Relaxed structures from a DFT study of an O vacancy near the interface of SiO2 on the polar faces of GaN

They can include metastable forms and reference structures, such as a clean host or a free molecule. Learned potentials proposed many of the starting structures, and made any amorphous part.

A periodic cell (Ga79H6N75O72Si33, charge +1, net moment 1 μB), relaxed in r2SCAN:
265
Lattice="11.4786 0 0 -0.4415 11.4701 0 0.483 -0.349 25.1699" pbc="T T T"
N 2.285 8.845 0.446
N 8.449 7.2 0.488
N 4.578 11.107 0.604
N 9.367 4.181 0.698
N 3.208 5.729 0.718
N 0.107 6.478 0.719
N 5.396 8.005 0.686
N 1.872 0.46 0.847
N 6.236 4.878 0.751
N 10.693 9.562 0.824
N 7.706 10.344 0.831
N 10.296 1.186 0.907
N 7.181 1.919 0.9
N 0.992 3.465 0.851
N 4.091 2.719 0.971
Ga 10.238 7.733 1.25
Ga 4.058 9.342 1.223
Ga 8.001 5.433 1.264
Ga 1.866 7.057 1.274
Ga 7.185 8.54 1.32
Ga 1.009 10.09 1.324
Ga 6.745 0.106 1.383
Ga 3.701 0.878 1.353
Ga 8.959 2.43 1.438
Ga 2.744 3.992 1.441
Ga 11.106 4.737 1.365
Ga 4.981 6.197 1.376
Ga 0.547 1.7 1.503
Ga 5.863 3.179 1.528
Ga 9.435 10.885 1.493
N 10.228 7.768 3.241
N 4.069 9.308 3.222
N 6.731 0.11 3.344
N 3.656 0.88 3.333
N 11.124 4.716 3.322
N 8.038 5.489 3.256
N 4.964 6.247 3.316
N 1.875 7.038 3.255
N 7.169 8.527 3.274
N 0.998 10.062 3.285
N 0.56 1.669 3.423
N 8.929 2.43 3.39
N 5.846 3.182 3.441
N 2.743 3.969 3.373
N 9.394 10.837 3.417
Ga 0.095 6.515 3.905
Ga 8.485 7.253 3.935
Ga 5.392 8.041 3.921
Ga 2.325 8.807 3.931
Ga 10.718 9.531 3.947
Ga 1.889 0.368 3.966
Ga 10.264 1.161 4.024
Ga 7.168 1.889 4.008
Ga 4.06 2.67 4.001
Ga 0.975 3.466 3.998
Ga 9.352 4.232 3.963
Ga 6.294 4.988 3.979
Ga 3.193 5.762 3.95
Ga 7.613 10.305 3.969
Ga 4.522 11.07 3.959
N 1.868 0.366 5.922
N 7.148 1.897 5.948
N 0.968 3.448 5.932
N 9.344 4.23 5.917
N 6.278 4.987 5.93
N 3.2 5.749 5.899
N 0.096 6.508 5.883
N 8.479 7.263 5.902
N 5.4 8.036 5.898
N 2.323 8.812 5.896
N 10.719 9.54 5.905
N 7.609 10.307 5.928
N 4.52 11.073 5.927
N 10.258 1.148 5.974
N 4.05 2.677 5.954
Ga 8.911 2.437 6.537
Ga 5.831 3.198 6.55
Ga 11.119 4.717 6.533
Ga 1.875 7.023 6.504
Ga 10.241 7.775 6.541
Ga 9.386 10.804 6.544
Ga 6.729 0.111 6.567
Ga 3.626 0.875 6.554
Ga 0.567 1.656 6.563
Ga 2.723 3.978 6.551
Ga 8.028 5.495 6.587
Ga 4.957 6.257 6.567
Ga 7.162 8.531 6.568
Ga 4.085 9.294 6.57
Ga 0.989 10.064 6.57
N 1.89 7.023 8.438
N 6.735 0.114 8.531
N 3.616 0.877 8.511
N 0.575 1.645 8.524
N 8.89 2.435 8.47
N 5.815 3.202 8.503
N 2.687 3.987 8.495
N 11.107 4.694 8.484
N 4.958 6.252 8.538
N 10.227 7.777 8.507
N 7.17 8.536 8.542
N 9.402 10.791 8.5
N 8.004 5.491 8.556
N 4.094 9.291 8.553
N 0.986 10.069 8.553
Ga 10.237 1.153 9.013
Ga 0.125 6.497 9.008
Ga 7.135 1.922 9.128
Ga 4.017 2.705 9.056
Ga 9.336 4.201 9.13
Ga 2.3 8.772 9.142
Ga 4.516 11.106 9.128
Ga 1.877 0.374 9.221
Ga 0.946 3.435 9.178
Ga 6.238 4.959 9.219
Ga 3.179 5.75 9.165
Ga 8.474 7.26 9.205
Ga 5.432 8.008 9.198
Ga 10.718 9.529 9.198
Ga 7.643 10.319 9.17
N 10.195 1.165 10.895
N 3.948 2.733 10.945
N 0.176 6.495 10.885
N 7.093 1.926 11.091
N 9.307 4.189 11.077
N 3.183 5.745 11.092
N 2.332 8.77 11.099
N 7.707 10.345 11.127
N 4.504 11.117 11.122
N 0.869 3.405 11.207
N 6.188 4.92 11.236
N 8.465 7.24 11.212
N 5.461 8.031 11.229
N 1.892 0.38 11.275
N 10.761 9.475 11.262
Ga 4.09 9.306 11.474
Ga 11.066 4.802 11.598
Ga 10.307 7.594 11.635
Ga 6.759 0.13 11.707
Ga 3.7 1.012 11.737
Ga 0.404 1.552 11.702
Ga 8.888 2.395 11.662
Ga 5.679 3.086 11.686
Ga 9.507 10.894 11.674
Ga 2.683 3.977 11.786
Ga 7.969 5.414 11.791
Ga 1.853 6.972 11.789
Ga 4.887 6.236 11.893
Ga 7.238 8.608 11.909
Ga 1.072 10.019 11.924
O 10.578 5.925 13.083
O 10.974 0.356 13.186
O 4.761 1.916 13.198
H 2.697 3.94 13.314
H 1.623 6.901 13.298
O 6.7 -0.08 13.478
O 8.991 2.077 13.452
O 8.076 5.247 13.629
O 4.851 6.286 13.722
O 7.409 8.983 13.706
O 1.491 9.815 13.681
Si 9.523 5.542 14.244
Si 9.86 0.983 14.252
Si 7.114 10.416 14.421
Si 4.871 2.311 14.777
O 6.065 3.45 14.777
O 3.23 8.072 14.763
O 8.545 11.175 14.772
Si 2.446 9.482 14.917
Si 3.991 6.673 15.018
O 3.617 10.609 14.986
O 9.475 6.95 15.101
O 10.031 4.357 15.184
O 3.476 2.913 15.323
O 2.88 5.517 15.343
O 10.621 1.743 15.465
O 0.955 3.622 15.68
O 5.374 1.185 15.806
O 6.179 10.286 15.757
Si 2.497 4.056 15.921
Si 10.894 3.251 15.989
Si 6.828 4.083 16.036
Si 4.775 11.054 16.032
O 1.665 9.481 16.325
O 4.944 6.857 16.368
Si 8.721 7.317 16.426
O 8.395 8.849 16.628
O 7.934 3.145 16.722
O 10.7 10.083 16.902
O 5.757 4.526 17.154
O 10.379 3.32 17.545
O 2.648 4.113 17.508
Si 9.221 9.95 17.531
O 4.298 10.763 17.546
Si 0.663 9.638 17.553
O 8.75 -0.217 17.744
Si 5.364 6.02 17.695
O 9.198 6.578 17.744
Si 8.846 3.226 18.096
O 0.558 8.2 18.32
O 6.703 6.578 18.463
O 1.138 10.804 18.583
O 4.17 5.875 18.754
Si 2.858 4.909 18.88
O 8.537 1.972 19.042
O 8.375 4.503 18.977
Si 8.188 6.099 18.959
O 9.477 9.342 19.006
Si 4.961 -0.193 19.07
Si 8.095 0.42 19.113
O 6.518 0.222 19.179
O 1.591 5.859 19.207
O 4.12 1.177 19.304
Si 1.051 7.333 19.614
O 3.115 3.726 19.928
Si 1.341 -0.058 20.082
O 4.11 10.041 20.054
O 1.752 1.5 20.226
Si 3.251 2.157 20.279
O 8.634 6.772 20.335
O 2.272 8.139 20.283
Si 9.561 10.188 20.402
O 8.27 11.155 20.422
O 10.83 11.179 20.466
O 11.267 7.094 20.622
Si 2.933 9.433 21.005
O 1.814 10.598 21.128
Si 9.819 7.396 21.274
O 9.625 8.994 21.468
O 4.018 2.227 21.688
O 5.358 0.033 22.336
O 3.272 8.946 22.518
Si 4.848 1.468 22.829
O 9.622 6.733 22.753
O 5.749 8.944 23.403
O 4.92 4.458 23.506
O 11.044 4.605 23.534
O 1.131 7.63 23.492
O 6.057 2.221 23.609
O 9.778 2.23 23.604
O 8.357 4.415 23.628
O 2.326 5.019 23.554
O 6.965 6.556 23.642
O 1.112 1.181 23.722
O 7.78 -0.259 23.795
O 4.267 6.896 23.798
O 8.348 8.629 23.788
Si 2.283 8.692 23.804
Ga 5.594 10.681 23.787
O 9.904 10.657 23.809
O 3.689 1.016 23.941
Ga 0.77 5.883 23.934
Si 8.522 7.039 23.913
O 1.613 10.183 23.883
Si 9.785 3.767 24.044
Ga 6.602 3.996 23.98
Ga 10.847 0.894 24.107
Si 3.772 5.366 24.091
Si 5.726 7.545 24.087
Si 8.442 10.159 24.231
Si 2.298 0.266 24.255
H 7.63 1.542 25.043
H 1.487 3.06 24.997
H 11.124 9.338 24.978
H 4.655 2.397 25.126

A periodic cell (Ga79H6N75O72Si33, charge +1, net moment 1 μB), relaxed in r2SCAN:
265
Lattice="11.4786 0 0 -0.4415 11.4701 0 0.483 -0.349 25.1699" pbc="T T T"
N 8.433 7.19 0.482
N 2.263 8.842 0.464
N 4.562 11.108 0.592
N 9.353 4.176 0.698
N 3.191 5.728 0.72
N 0.091 6.473 0.719
N 5.378 8.011 0.685
N 0.979 3.463 0.847
N 6.218 4.88 0.756
N 10.675 9.559 0.824
N 7.692 10.346 0.823
N 1.854 0.457 0.854
N 10.283 1.183 0.9
N 7.166 1.921 0.895
N 4.077 2.72 0.971
Ga 10.221 7.729 1.239
Ga 4.042 9.347 1.22
Ga 3.687 0.879 1.341
Ga 7.987 5.43 1.26
Ga 1.848 7.052 1.277
Ga 7.174 8.54 1.304
Ga 0.987 10.091 1.334
Ga 6.729 0.106 1.369
Ga 8.946 2.426 1.431
Ga 2.73 3.991 1.437
Ga 11.092 4.733 1.36
Ga 4.965 6.202 1.373
Ga 0.531 1.701 1.5
Ga 5.849 3.18 1.526
Ga 9.419 10.884 1.484
N 10.221 7.773 3.232
N 4.058 9.318 3.216
N 6.72 0.117 3.334
N 3.647 0.888 3.326
N 11.118 4.72 3.317
N 8.03 5.495 3.252
N 4.952 6.255 3.315
N 1.865 7.042 3.254
N 7.161 8.534 3.261
N 0.987 10.069 3.29
N 0.552 1.676 3.421
N 8.921 2.434 3.385
N 5.837 3.188 3.44
N 2.734 3.974 3.37
N 9.385 10.842 3.409
Ga 3.181 5.765 3.945
Ga 0.084 6.521 3.897
Ga 8.478 7.264 3.921
Ga 5.385 8.052 3.905
Ga 2.317 8.812 3.925
Ga 10.706 9.535 3.94
Ga 4.512 11.079 3.95
Ga 1.883 0.376 3.962
Ga 10.258 1.164 4.016
Ga 7.16 1.895 3.999
Ga 4.051 2.675 3.994
Ga 0.969 3.473 3.995
Ga 9.348 4.238 3.95
Ga 6.286 4.995 3.97
Ga 7.604 10.312 3.955
N 1.87 0.379 5.92
N 7.145 1.912 5.943
N 4.048 2.688 5.949
N 0.971 3.461 5.929
N 9.35 4.244 5.903
N 6.277 5.002 5.925
N 3.191 5.755 5.895
N 0.091 6.52 5.873
N 8.48 7.286 5.887
N 5.398 8.056 5.879
N 2.32 8.82 5.888
N 10.715 9.552 5.896
N 7.607 10.322 5.915
N 4.514 11.089 5.918
N 10.259 1.156 5.966
Ga 8.916 2.452 6.514
Ga 5.825 3.211 6.537
Ga 11.125 4.732 6.526
Ga 4.947 6.281 6.535
Ga 1.867 7.033 6.497
Ga 10.244 7.789 6.535
Ga 9.384 10.812 6.537
Ga 6.725 0.12 6.55
Ga 3.625 0.89 6.555
Ga 0.568 1.671 6.554
Ga 2.725 3.982 6.556
Ga 8.038 5.518 6.554
Ga 7.159 8.549 6.553
Ga 4.08 9.31 6.556
Ga 0.984 10.075 6.557
N 8.905 2.459 8.446
N 1.884 7.034 8.429
N 6.736 0.128 8.514
N 3.62 0.898 8.518
N 0.583 1.667 8.511
N 5.817 3.226 8.505
N 2.701 3.986 8.511
N 11.124 4.713 8.478
N 8.03 5.533 8.518
N 4.944 6.292 8.497
N 10.241 7.796 8.502
N 7.168 8.565 8.526
N 4.091 9.315 8.534
N 0.986 10.08 8.534
N 9.405 10.802 8.498
Ga 10.248 1.169 8.989
Ga 0.126 6.513 9.025
Ga 7.157 1.932 9.071
Ga 4.023 2.709 9.086
Ga 9.35 4.232 9.104
Ga 6.257 5.029 9.117
Ga 3.176 5.765 9.145
Ga 2.3 8.785 9.123
Ga 4.521 11.121 9.126
Ga 1.871 0.38 9.205
Ga 0.949 3.452 9.19
Ga 8.484 7.306 9.189
Ga 5.429 8.04 9.178
Ga 10.729 9.542 9.202
Ga 7.643 10.342 9.171
N 10.21 1.188 10.865
N 0.176 6.507 10.908
N 7.119 1.956 11.043
N 4.016 2.725 11.031
N 9.315 4.23 11.043
N 6.217 5.032 11.108
N 3.18 5.751 11.064
N 2.332 8.778 11.072
N 7.701 10.392 11.135
N 4.515 11.128 11.11
N 1.879 0.379 11.22
N 0.89 3.425 11.23
N 8.472 7.32 11.185
N 5.458 8.062 11.203
N 10.778 9.49 11.284
Ga 5.788 3.228 11.409
Ga 4.081 9.325 11.467
Ga 8.915 2.433 11.605
Ga 11.062 4.821 11.64
Ga 6.749 0.176 11.711
Ga 0.42 1.564 11.69
Ga 7.987 5.492 11.723
Ga 10.309 7.606 11.671
Ga 9.52 10.919 11.65
Ga 3.657 0.966 11.756
Ga 2.709 4 11.808
Ga 4.882 6.274 11.836
Ga 1.865 6.989 11.781
Ga 7.216 8.655 11.916
Ga 1.101 10.033 11.932
O 11.04 0.396 13.143
O 10.502 5.933 13.104
H 2.782 3.984 13.335
H 1.665 6.958 13.301
O 9.016 2.104 13.378
O 6.686 0.134 13.502
O 4.097 1.401 13.486
O 7.937 5.421 13.529
O 4.725 6.243 13.635
O 1.768 9.866 13.637
O 7.199 9.109 13.709
Si 9.896 1.023 14.174
Si 9.354 5.646 14.243
Si 7.086 10.572 14.409
O 8.584 11.208 14.653
Si 4.37 2.239 14.766
O 5.658 3.289 14.784
O 3.378 8.102 14.912
Si 3.982 6.593 15.003
Si 2.56 9.505 14.985
O 9.665 4.349 15.147
O 9.392 7.02 15.103
O 3.677 10.689 15.202
O 2.776 5.529 15.336
O 10.624 1.798 15.38
O 3.074 2.863 15.448
O 0.658 3.904 15.543
O 6.262 10.609 15.833
Si 10.668 3.334 15.891
Si 2.198 4.15 15.934
O 5.22 1.435 16.121
Si 4.809 11.148 16.231
Si 6.16 2.986 16.32
O 5.017 6.485 16.273
Si 8.369 7.438 16.294
O 1.649 9.481 16.309
O 8.456 9.037 16.526
O 7.653 2.704 16.798
O 10.759 10.201 17.011
O 5.514 4.079 17.3
O 10.173 3.256 17.439
O 2.228 4.132 17.525
Si 9.251 9.988 17.549
O 8.941 6.71 17.647
Si 0.701 9.644 17.586
Si 5.276 5.687 17.654
O 4.38 10.762 17.709
O 8.804 -0.158 17.843
Si 8.688 3.107 18.064
O 0.583 8.2 18.341
O 6.509 6.3 18.502
O 3.99 5.774 18.607
O 1.264 10.76 18.634
O 8.275 4.458 18.809
Si 8.083 6.055 18.848
Si 2.684 4.86 18.877
O 9.438 9.307 19.009
Si 8.144 0.415 19.229
O 8.527 1.98 19.193
Si 5.016 -0.229 19.254
O 6.562 0.21 19.323
O 4.143 1.126 19.436
O 1.504 5.839 19.353
Si 0.998 7.34 19.666
O 3.071 3.661 19.866
Si 1.377 -0.112 20.116
O 4.159 9.959 20.159
O 1.721 1.464 20.255
Si 3.212 2.129 20.33
O 8.564 6.66 20.265
O 2.214 8.138 20.364
Si 9.561 10.113 20.418
O 10.884 11.031 20.485
O 8.328 11.146 20.52
O 11.186 7.11 20.626
Si 2.933 9.401 21.076
Si 9.704 7.323 21.224
O 1.881 10.625 21.195
O 9.501 8.913 21.469
O 3.948 2.268 21.752
O 5.348 0.064 22.319
O 3.265 8.934 22.591
O 9.536 6.671 22.715
Si 4.816 1.48 22.848
O 5.744 8.942 23.392
O 4.899 4.457 23.506
O 11.023 4.6 23.534
O 1.098 7.624 23.513
O 6.027 2.223 23.633
O 9.763 2.223 23.603
O 8.334 4.4 23.64
O 2.307 5.013 23.556
O 1.1 1.178 23.723
O 6.931 6.542 23.652
O 7.764 -0.267 23.786
O 4.247 6.894 23.808
O 8.335 8.611 23.804
Si 2.245 8.683 23.843
O 9.889 10.646 23.797
Ga 5.577 10.681 23.764
Ga 0.75 5.874 23.932
Si 8.492 7.018 23.904
O 1.563 10.169 23.907
O 3.68 0.976 23.959
Si 9.766 3.759 24.043
Ga 6.578 4.003 23.985
Ga 10.831 0.884 24.096
Si 3.753 5.365 24.093
Si 5.703 7.547 24.085
Si 8.426 10.149 24.219
Si 2.273 0.251 24.262
H 7.614 1.548 25.038
H 1.475 3.058 24.993
H 11.112 9.337 24.977
H 4.652 2.406 25.127

A periodic cell (Ga79H6N75O72Si33, charge +1, net moment 1 μB), relaxed in r2SCAN:
265
Lattice="11.4786 0 0 -0.4415 11.4701 0 0.483 -0.349 25.1699" pbc="T T T"
N 8.429 7.177 0.468
N 2.254 8.836 0.47
N 4.553 11.095 0.589
N 9.346 4.166 0.695
N 3.183 5.721 0.716
N 0.086 6.464 0.714
N 5.371 7.998 0.68
N 0.97 3.454 0.844
N 6.211 4.87 0.756
N 10.666 9.549 0.822
N 7.684 10.33 0.814
N 1.845 0.449 0.852
N 10.274 1.172 0.897
N 7.159 1.909 0.893
N 4.067 2.71 0.969
Ga 10.212 7.719 1.234
Ga 4.036 9.335 1.22
Ga 3.677 0.869 1.338
Ga 7.981 5.421 1.254
Ga 1.84 7.043 1.277
Ga 7.168 8.525 1.295
Ga 0.976 10.085 1.336
Ga 6.722 0.092 1.364
Ga 8.937 2.415 1.428
Ga 2.72 3.983 1.433
Ga 11.085 4.724 1.357
Ga 4.957 6.191 1.371
Ga 0.522 1.692 1.498
Ga 5.84 3.168 1.522
Ga 9.409 10.872 1.481
N 8.018 5.484 3.248
N 10.208 7.761 3.227
N 4.045 9.306 3.215
N 6.708 0.103 3.329
N 3.634 0.876 3.323
N 11.106 4.71 3.313
N 4.939 6.243 3.313
N 1.852 7.031 3.253
N 7.149 8.521 3.254
N 0.974 10.058 3.291
N 0.54 1.665 3.419
N 8.91 2.422 3.382
N 5.824 3.175 3.436
N 2.721 3.963 3.366
N 9.373 10.83 3.405
Ga 9.335 4.226 3.946
Ga 3.166 5.754 3.943
Ga 0.071 6.51 3.895
Ga 8.466 7.252 3.917
Ga 5.373 8.041 3.901
Ga 2.303 8.8 3.925
Ga 10.692 9.523 3.939
Ga 4.5 11.068 3.946
Ga 1.87 0.366 3.962
Ga 10.245 1.152 4.013
Ga 7.147 1.882 3.993
Ga 4.037 2.663 3.99
Ga 0.956 3.462 3.992
Ga 6.273 4.983 3.965
Ga 7.591 10.299 3.951
N 1.853 0.366 5.92
N 7.129 1.897 5.935
N 4.029 2.675 5.945
N 0.955 3.448 5.926
N 9.335 4.23 5.899
N 6.258 4.988 5.92
N 3.169 5.743 5.893
N 0.073 6.509 5.871
N 8.464 7.273 5.883
N 5.38 8.046 5.875
N 2.301 8.807 5.889
N 10.698 9.538 5.896
N 7.591 10.309 5.911
N 4.497 11.077 5.915
N 10.244 1.142 5.963
Ga 6.708 0.107 6.547
Ga 8.899 2.436 6.507
Ga 5.808 3.195 6.529
Ga 11.11 4.72 6.523
Ga 8.021 5.504 6.546
Ga 4.926 6.27 6.526
Ga 1.846 7.021 6.5
Ga 10.226 7.775 6.537
Ga 7.143 8.536 6.547
Ga 9.368 10.799 6.535
Ga 3.609 0.878 6.554
Ga 0.551 1.659 6.554
Ga 2.707 3.969 6.554
Ga 4.061 9.299 6.554
Ga 0.966 10.062 6.558
N 8.885 2.439 8.437
N 1.854 7.022 8.435
N 6.716 0.116 8.511
N 3.601 0.884 8.517
N 0.562 1.655 8.513
N 5.795 3.206 8.494
N 2.68 3.971 8.51
N 11.108 4.702 8.473
N 8.009 5.515 8.508
N 4.916 6.282 8.486
N 10.217 7.78 8.507
N 7.148 8.551 8.519
N 4.066 9.305 8.532
N 0.963 10.067 8.535
N 9.386 10.786 8.496
Ga 10.228 1.154 8.989
Ga 0.099 6.497 9.042
Ga 7.139 1.919 9.072
Ga 4.003 2.695 9.086
Ga 9.335 4.21 9.085
Ga 6.228 5.012 9.091
Ga 3.15 5.752 9.14
Ga 2.276 8.773 9.126
Ga 4.502 11.109 9.127
Ga 1.852 0.367 9.205
Ga 0.927 3.44 9.193
Ga 8.457 7.287 9.184
Ga 5.405 8.029 9.166
Ga 10.707 9.526 9.204
Ga 7.622 10.33 9.164
N 10.188 1.171 10.866
N 0.136 6.491 10.932
N 7.1 1.945 11.048
N 3.993 2.712 11.032
N 9.3 4.204 11.014
N 6.175 5.018 11.068
N 3.144 5.74 11.06
N 2.304 8.766 11.078
N 7.679 10.379 11.125
N 4.497 11.116 11.116
N 1.862 0.366 11.217
N 0.861 3.416 11.237
N 8.43 7.29 11.188
N 5.43 8.055 11.183
N 10.752 9.468 11.293
Ga 5.766 3.218 11.41
Ga 4.054 9.313 11.464
Ga 8.896 2.42 11.616
Ga 9.498 10.901 11.644
Ga 6.732 0.164 11.718
Ga 0.401 1.55 11.686
Ga 11.02 4.809 11.657
Ga 7.951 5.449 11.672
Ga 10.262 7.586 11.686
Ga 3.638 0.954 11.761
Ga 2.684 3.987 11.809
Ga 4.856 6.266 11.801
Ga 1.835 6.978 11.788
Ga 7.184 8.643 11.9
Ga 1.079 10.026 11.944
O 11.049 0.364 13.133
O 10.375 5.921 13.127
H 2.76 3.967 13.335
H 1.626 6.953 13.309
O 9.041 2.076 13.386
O 7.869 5.084 13.441
O 6.707 0.142 13.514
O 4.095 1.391 13.488
O 4.718 6.27 13.598
O 1.78 9.892 13.645
O 7.19 9.109 13.681
Si 9.919 0.991 14.177
Si 9.203 5.491 14.217
Si 7.1 10.556 14.401
O 8.608 11.173 14.66
Si 4.401 2.224 14.764
O 5.7 3.26 14.754
O 3.358 8.108 14.91
Si 3.986 6.608 14.973
Si 2.577 9.53 14.991
O 8.886 6.817 15.079
O 9.701 4.287 15.157
O 3.724 10.685 15.204
O 2.787 5.534 15.298
O 10.671 1.759 15.376
O 3.123 2.871 15.463
O 0.703 3.877 15.614
O 6.302 10.58 15.841
Si 10.711 3.287 15.909
Si 2.251 4.162 15.946
O 5.264 1.426 16.115
O 5.049 6.503 16.212
Si 4.856 11.14 16.237
Si 6.215 2.974 16.289
O 1.684 9.554 16.33
Si 9.511 7.506 16.394
O 8.681 8.901 16.621
O 7.696 2.666 16.795
O 10.827 10.34 17.082
O 5.603 4.108 17.241
O 10.209 3.209 17.453
O 2.358 4.209 17.531
Si 5.402 5.725 17.579
Si 0.76 9.717 17.625
Si 9.326 10.014 17.598
O 9.306 6.539 17.678
O 4.43 10.78 17.723
O 8.771 -0.215 17.861
Si 8.718 3.076 18.07
O 6.716 6.368 18.269
O 0.637 8.256 18.354
O 4.179 5.804 18.622
O 1.337 10.798 18.7
O 8.3 4.43 18.812
Si 8.229 6.043 18.774
Si 2.835 4.932 18.88
O 9.566 9.35 19.055
O 8.566 1.95 19.199
Si 5.041 -0.209 19.27
Si 8.166 0.391 19.263
O 1.666 5.931 19.348
O 6.588 0.21 19.387
O 4.181 1.157 19.438
Si 1.047 7.384 19.677
O 3.175 3.718 19.87
Si 1.433 -0.04 20.165
O 1.762 1.543 20.25
O 8.602 6.693 20.21
O 4.174 9.981 20.172
Si 3.266 2.181 20.328
O 2.186 8.235 20.431
Si 9.645 10.139 20.473
O 8.381 11.137 20.548
O 11.22 7.068 20.594
O 10.947 11.087 20.56
Si 2.956 9.473 21.124
Si 9.742 7.317 21.201
O 1.956 10.74 21.258
O 9.594 8.909 21.49
O 3.979 2.287 21.763
O 5.355 0.061 22.323
O 3.285 8.981 22.633
O 9.528 6.652 22.682
Si 4.821 1.473 22.858
O 5.762 8.93 23.387
O 4.9 4.454 23.504
O 11.019 4.595 23.534
O 1.115 7.61 23.5
O 9.757 2.218 23.597
O 8.331 4.398 23.639
O 2.307 4.998 23.55
O 6.929 6.532 23.643
O 1.092 1.174 23.721
O 6.025 2.214 23.655
O 7.759 -0.279 23.784
O 4.241 6.89 23.799
O 8.35 8.598 23.787
O 9.882 10.643 23.79
Ga 5.572 10.665 23.766
Ga 0.753 5.864 23.929
Si 8.494 7.003 23.882
Si 2.241 8.683 23.856
O 1.527 10.156 23.919
O 3.672 0.959 23.952
Si 9.763 3.752 24.041
Ga 6.577 3.997 23.987
Ga 10.823 0.879 24.094
Si 3.75 5.358 24.088
Si 5.701 7.535 24.079
Si 8.422 10.136 24.211
Si 2.261 0.241 24.258
H 7.603 1.538 25.036
H 1.465 3.047 24.99
H 11.106 9.331 24.976
H 4.646 2.398 25.126
